Relaxed structures: Fm-3m NaCl(100) on C2/m Sc2Si2O7(110)

7 cells of NaCl(100) on 4 of Sc2Si2O7(110), with [001] along [1-10]; the film is strained by −3.4% and −4.7% in the plane and +1.7% along its normal. The learned potential PET-MAD placed the film on the substrate, for up to three pairs of terminations. DFT then relaxed up to 6 Å on each side of the interface, with the rest of the substrate held and the rest of the film rigid, and the same atoms of each slab alone.

The interface (49 Cl, 49 Na, 112 O, 32 Sc and 32 Si atoms), relaxed in r2SCAN+rVV10:
274
Lattice="-0.7165 5.3045 0 -18.724 0 0 0 0 51.84" pbc="T T F"
O -14.44 2.594 6.544
O -9.759 2.594 6.544
O -5.078 2.594 6.544
O -0.397 2.594 6.544
O -16.097 0.288 6.779
O -11.416 0.288 6.779
O -6.735 0.288 6.779
O -2.054 0.288 6.779
Sc -17.697 3.838 7.215
Sc -13.016 3.838 7.215
Sc -8.335 3.838 7.215
Sc -3.654 3.838 7.215
Si -15.34 1.568 7.425
Si -10.659 1.568 7.425
Si -5.978 1.568 7.425
Si -1.297 1.568 7.425
O -16.446 2.558 8.192
O -11.765 2.558 8.192
O -7.084 2.558 8.192
O -2.403 2.558 8.192
O -14.374 1.012 8.626
O -9.693 1.012 8.626
O -5.012 1.012 8.626
O -0.331 1.012 8.626
O -18.337 4.141 9.079
O -13.656 4.141 9.079
O -8.975 4.141 9.079
O -4.294 4.141 9.079
Si -18.51 0.021 9.771
Si -13.829 0.021 9.771
Si -9.148 0.021 9.771
Si -4.467 0.021 9.771
Sc -16.928 2.886 10.21
Sc -12.247 2.886 10.21
Sc -7.566 2.886 10.21
Sc -2.885 2.886 10.21
O -15.808 4.656 10.552
O -11.127 4.656 10.552
O -6.446 4.656 10.552
O -1.765 4.656 10.552
O -17.593 0.978 10.721
O -12.912 0.978 10.721
O -8.231 0.978 10.721
O -3.55 0.978 10.721
O -15.531 2.13 11.702
O -10.85 2.13 11.702
O -6.169 2.13 11.702
O -1.488 2.13 11.702
O -18.064 3.803 11.703
O -13.383 3.803 11.703
O -8.702 3.803 11.703
O -4.021 3.803 11.703
Sc -16.193 0.199 12.133
Sc -11.512 0.199 12.133
Sc -6.831 0.199 12.133
Sc -2.15 0.199 12.133
Si -14.602 3.158 12.566
Si -9.921 3.158 12.566
Si -5.24 3.158 12.566
Si -0.559 3.158 12.566
O -15.531 4.277 13.307
O -10.85 4.277 13.307
O -6.169 4.277 13.307
O -1.488 4.277 13.307
O -18.533 2.305 13.707
O -13.852 2.305 13.707
O -9.171 2.305 13.707
O -4.49 2.305 13.707
O -16.855 0.332 14.107
O -12.174 0.332 14.107
O -7.492 0.332 14.107
O -2.812 0.332 14.107
Si -17.783 1.452 14.848
Si -13.102 1.452 14.848
Si -8.421 1.452 14.848
Si -3.74 1.452 14.848
Sc -16.193 4.41 15.281
Sc -11.512 4.41 15.281
Sc -6.831 4.41 15.281
Sc -2.15 4.41 15.281
O -14.321 0.806 15.712
O -9.64 0.806 15.712
O -4.959 0.806 15.712
O -0.278 0.806 15.712
O -16.855 2.479 15.713
O -12.174 2.479 15.713
O -7.492 2.479 15.713
O -2.812 2.479 15.713
O -14.814 3.63 16.79
O -10.133 3.63 16.79
O -5.452 3.63 16.79
O -0.771 3.63 16.79
O -17.348 5.303 16.791
O -12.667 5.303 16.791
O -7.986 5.303 16.791
O -3.305 5.303 16.791
Sc -15.476 1.7 17.221
Sc -10.795 1.7 17.221
Sc -6.114 1.7 17.221
Sc -1.433 1.7 17.221
Si -18.566 4.657 17.654
Si -13.885 4.657 17.654
Si -9.204 4.657 17.654
Si -4.523 4.657 17.654
O -18.779 0.473 18.395
O -14.098 0.473 18.395
O -9.417 0.473 18.395
O -4.736 0.473 18.395
O -17.817 3.804 18.795
O -13.136 3.804 18.795
O -8.455 3.804 18.795
O -3.774 3.804 18.795
O -16.138 1.832 19.195
O -11.457 1.832 19.195
O -6.776 1.832 19.195
O -2.095 1.832 19.195
Si -17.067 2.951 19.936
Si -12.386 2.951 19.936
Si -7.705 2.951 19.936
Si -3.024 2.951 19.936
Sc -14.76 0.605 20.369
Sc -10.079 0.605 20.369
Sc -5.397 0.605 20.369
Sc -0.717 0.605 20.369
O -18.285 2.317 20.803
O -13.604 2.285 20.756
O -8.913 2.304 20.806
O -4.244 2.311 20.806
O -16.142 3.972 20.799
O -11.455 3.957 20.817
O -6.762 3.961 20.807
O -2.092 3.97 20.806
O -14.045 5.132 21.685
O -9.406 5.124 21.798
O -18.779 5.157 21.803
O -15.874 1.456 21.942
O -11.175 1.459 21.931
O -4.726 5.14 21.863
O -6.512 1.446 21.978
O -1.833 1.474 21.956
Sc -14.715 3.23 22.178
Sc -10.037 3.202 22.31
Sc -5.379 3.209 22.333
Sc -0.698 3.233 22.307
Si -17.156 0.839 22.736
Si -12.436 0.764 22.68
Si -7.772 0.769 22.765
Si -3.083 0.824 22.78
O -13.353 1.921 23.368
O -8.684 1.91 23.496
O -18.028 2.022 23.45
O -3.977 2.001 23.486
O -12.6 5.021 23.769
O -7.934 5.035 23.872
O -17.34 5.174 23.913
O -3.19 5.2 23.95
O -15.201 3.63 24.087
O -10.607 3.421 24.315
O -1.109 3.629 24.333
O -5.872 3.505 24.372
Si -16.245 4.576 24.941
Si -11.73 4.426 25.006
Si -7.008 4.487 25.099
Si -2.206 4.614 25.108
Sc -14.111 2.287 25.162
Sc -9.406 2.182 25.393
Sc -4.617 2.298 25.414
Sc -18.603 2.392 25.381
O -14.735 0.476 25.643
O -10.262 0.346 25.741
O -5.521 0.453 25.77
O -0.683 0.561 25.79
O -12.7 3.45 25.865
O -16.96 3.486 25.893
O -7.954 3.475 25.964
O -3.104 3.566 25.969
Cl -10.594 2.536 27.931
Cl -5.463 2.96 27.914
Cl -19.071 3.379 27.957
Na -5.263 0.297 28.139
Na -16.397 4.151 28.13
Na -11.181 5.146 28.07
Na -18.745 0.727 28.26
Na -8.052 3.028 28.338
Na -2.929 3.407 28.29
Cl -7.868 0.333 28.423
Cl -2.686 0.728 28.42
Cl -16.067 1.492 28.369
Na -13.325 2.07 28.506
Cl -13.783 4.708 28.52
Na -7.837 0.13 31.141
Cl -5.2 0.378 31.101
Na -2.58 0.749 31.136
Cl -18.666 1.038 31.087
Na -16.026 1.508 31.099
Na -10.752 2.37 31.129
Cl -8.143 2.788 31.143
Cl -2.908 3.403 31.125
Na -19.002 3.684 31.148
Cl -16.425 4.154 31.133
Cl -11.157 5.015 31.104
Cl -13.38 1.978 31.212
Na -5.517 3.031 31.156
Na -13.796 4.621 31.196
Cl -7.806 0.027 33.966
Na -5.182 0.406 33.966
Cl -2.558 0.785 33.966
Na -18.659 1.163 33.966
Cl -16.035 1.542 33.966
Na -13.412 1.921 33.966
Cl -10.788 2.3 33.966
Na -8.164 2.679 33.966
Cl -5.54 3.058 33.966
Na -2.917 3.437 33.966
Cl -19.017 3.816 33.966
Na -16.393 4.195 33.966
Cl -13.77 4.574 33.966
Na -11.146 4.952 33.966
Na -7.806 0.027 36.79
Cl -5.182 0.406 36.79
Na -2.558 0.785 36.79
Cl -18.659 1.163 36.79
Na -16.035 1.542 36.79
Cl -13.412 1.921 36.79
Na -10.788 2.3 36.79
Cl -8.164 2.679 36.79
Na -5.54 3.058 36.79
Cl -2.917 3.437 36.79
Na -19.017 3.816 36.79
Cl -16.393 4.195 36.79
Na -13.77 4.574 36.79
Cl -11.146 4.952 36.79
Cl -7.806 0.027 39.614
Na -5.182 0.406 39.614
Cl -2.558 0.785 39.614
Na -18.659 1.163 39.614
Cl -16.035 1.542 39.614
Na -13.412 1.921 39.614
Cl -10.788 2.3 39.614
Na -8.164 2.679 39.614
Cl -5.54 3.058 39.614
Na -2.917 3.437 39.614
Cl -19.017 3.816 39.614
Na -16.393 4.195 39.614
Cl -13.77 4.574 39.614
Na -11.146 4.952 39.614
Cl -5.176 0.409 42.422
Cl -18.653 1.167 42.422
Cl -13.406 1.925 42.422
Cl -8.159 2.682 42.422
Cl -2.911 3.44 42.422
Cl -16.388 4.198 42.422
Cl -11.14 4.956 42.422
Na -7.8 0.032 42.459
Na -2.553 0.789 42.459
Na -16.03 1.547 42.459
Na -10.782 2.305 42.459
Na -5.535 3.063 42.459
Na -19.012 3.821 42.459
Na -13.764 4.578 42.459
Na -5.179 0.411 45.192
Na -18.655 1.169 45.192
Na -13.408 1.926 45.192
Na -8.161 2.684 45.192
Na -2.913 3.442 45.192
Na -16.39 4.2 45.192
Na -11.142 4.957 45.192
Cl -7.801 0.031 45.317
Cl -2.554 0.789 45.317
Cl -16.031 1.547 45.317
Cl -10.783 2.304 45.317
Cl -5.536 3.062 45.317
Cl -19.013 3.82 45.317
Cl -13.765 4.578 45.317

The strained slab of Fm-3m NaCl(100) alone (49 Cl and 49 Na atoms), relaxed in r2SCAN+rVV10:
98
Lattice="-0.7165 5.3045 0 -18.724 0 0 0 0 30.24" pbc="T T F"
Cl -7.801 0.021 6.597
Cl -2.554 0.78 6.596
Cl -16.031 1.537 6.594
Cl -10.782 2.294 6.6
Cl -5.535 3.054 6.598
Cl -19.011 3.813 6.597
Cl -13.764 4.568 6.601
Na -5.178 0.402 6.729
Na -18.656 1.161 6.727
Na -13.406 1.917 6.719
Na -8.158 2.675 6.719
Na -2.912 3.433 6.723
Na -16.387 4.189 6.725
Na -11.142 4.948 6.73
Na -7.801 0.02 9.446
Na -2.555 0.777 9.44
Na -16.03 1.536 9.434
Na -10.782 2.294 9.445
Na -5.538 3.052 9.447
Na -19.012 3.813 9.447
Cl -5.178 0.4 9.49
Cl -18.654 1.16 9.489
Cl -13.407 1.914 9.486
Cl -8.159 2.671 9.485
Cl -2.913 3.431 9.486
Cl -16.389 4.188 9.49
Na -13.766 4.567 9.453
Cl -11.141 4.944 9.493
Cl -7.803 0.018 12.296
Na -5.179 0.397 12.296
Cl -2.555 0.776 12.296
Na -18.656 1.155 12.296
Cl -16.032 1.534 12.296
Na -13.408 1.912 12.296
Cl -10.785 2.291 12.296
Na -8.161 2.67 12.296
Cl -5.537 3.049 12.296
Na -2.914 3.428 12.296
Cl -19.014 3.807 12.296
Na -16.39 4.186 12.296
Cl -13.767 4.565 12.296
Na -11.143 4.944 12.296
Na -7.803 0.018 15.12
Cl -5.179 0.397 15.12
Na -2.555 0.776 15.12
Cl -18.656 1.155 15.12
Na -16.032 1.534 15.12
Cl -13.408 1.912 15.12
Na -10.785 2.291 15.12
Cl -8.161 2.67 15.12
Na -5.537 3.049 15.12
Cl -2.914 3.428 15.12
Na -19.014 3.807 15.12
Cl -16.39 4.186 15.12
Na -13.767 4.565 15.12
Cl -11.143 4.944 15.12
Cl -7.803 0.018 17.943
Na -5.179 0.397 17.943
Cl -2.555 0.776 17.943
Na -18.656 1.155 17.943
Cl -16.032 1.534 17.943
Na -13.408 1.912 17.943
Cl -10.785 2.291 17.943
Na -8.161 2.67 17.943
Cl -5.537 3.049 17.943
Na -2.914 3.428 17.943
Cl -19.014 3.807 17.943
Na -16.39 4.186 17.943
Cl -13.767 4.565 17.943
Na -11.143 4.944 17.943
Na -7.797 0.023 20.789
Cl -5.173 0.4 20.751
Na -2.55 0.781 20.789
Cl -18.65 1.158 20.751
Na -16.026 1.538 20.789
Cl -13.403 1.916 20.751
Na -10.779 2.296 20.789
Cl -8.155 2.674 20.751
Na -5.532 3.054 20.789
Cl -2.908 3.431 20.751
Na -19.008 3.812 20.789
Cl -16.385 4.189 20.751
Na -13.761 4.569 20.789
Cl -11.137 4.947 20.751
Na -5.175 0.402 23.521
Na -18.652 1.16 23.521
Na -13.405 1.917 23.521
Na -8.157 2.675 23.521
Na -2.91 3.433 23.521
Na -16.387 4.191 23.521
Na -11.139 4.949 23.521
Cl -7.798 0.022 23.647
Cl -2.551 0.78 23.647
Cl -16.027 1.538 23.647
Cl -10.78 2.296 23.647
Cl -5.533 3.053 23.647
Cl -19.01 3.811 23.647
Cl -13.762 4.569 23.647
